Relaxed surfaces of Mo3Nb2O14 (Imm2)

Miller indices refer to the conventional cell with roughly a = 3.7 Å, b = 34.0 Å, c = 4.0 Å. A slab's termination, or an adsorbate's site, needn't be the most stable one. Unless it was free, the lattice is the bulk crystal's, which may come from another functional.

A (010) slab (3 Mo, 2 Nb and 14 O atoms), relaxed in r2SCAN+rVV10 with the first 5 atoms held:
19
Lattice="3.7368 0 0 0 3.9586 0 0 0 31.1598" pbc="T T F"
O 1.868 2.061 13.708
O 1.868 0.113 15.58
O 0 2.092 15.58
Mo 1.868 2.366 15.58
O 1.868 2.061 17.452
O 0 1.86 7.384
Mo 0 1.644 9.037
O 0 3.875 9.214
O 1.868 1.956 9.561
O 0 1.996 11.282
O 1.868 0.069 11.767
Nb 1.868 2.24 11.822
Nb 1.868 2.24 19.338
O 1.868 0.069 19.392
O 0 1.996 19.878
O 1.868 1.956 21.599
O 0 3.875 21.946
Mo 0 1.644 22.122
O 0 1.86 23.776

A (010) slab (6 Mo, 4 Nb and 28 O atoms), relaxed in r2SCAN+rVV10 with the first 22 atoms held:
38
Lattice="3.7368 0 0 0 3.9586 0 0 0 48.16" pbc="T T F"
O 1.868 0.113 15.58
O 0 2.092 15.58
Mo 1.868 2.366 15.58
O 1.868 2.061 17.452
Nb 1.868 2.245 19.338
O 1.868 0.074 19.386
O 0 1.999 19.878
O 1.868 1.961 21.591
O 0 3.881 21.935
Mo 0 1.644 22.112
O 0 1.866 23.77
O 1.868 3.846 24.39
Mo 1.868 3.624 26.048
O 1.868 1.902 26.225
O 0 3.94 26.569
O 1.868 0.02 28.282
Nb 0 0.266 28.822
O 0 2.053 28.774
O 0 0.082 30.708
O 1.868 0.113 32.58
Mo 0 0.387 32.58
O 0 2.092 32.58
O 0 1.86 7.384
Mo 0 1.644 9.037
O 0 3.875 9.214
O 1.868 1.956 9.561
O 0 1.996 11.282
O 1.868 0.069 11.767
Nb 1.868 2.24 11.822
O 1.868 2.061 13.708
O 0 0.082 34.452
Nb 0 0.261 36.338
O 0 2.048 36.393
O 1.868 0.017 36.878
O 0 3.936 38.599
O 1.868 1.896 38.946
Mo 1.868 3.623 39.123
O 1.868 3.839 40.776
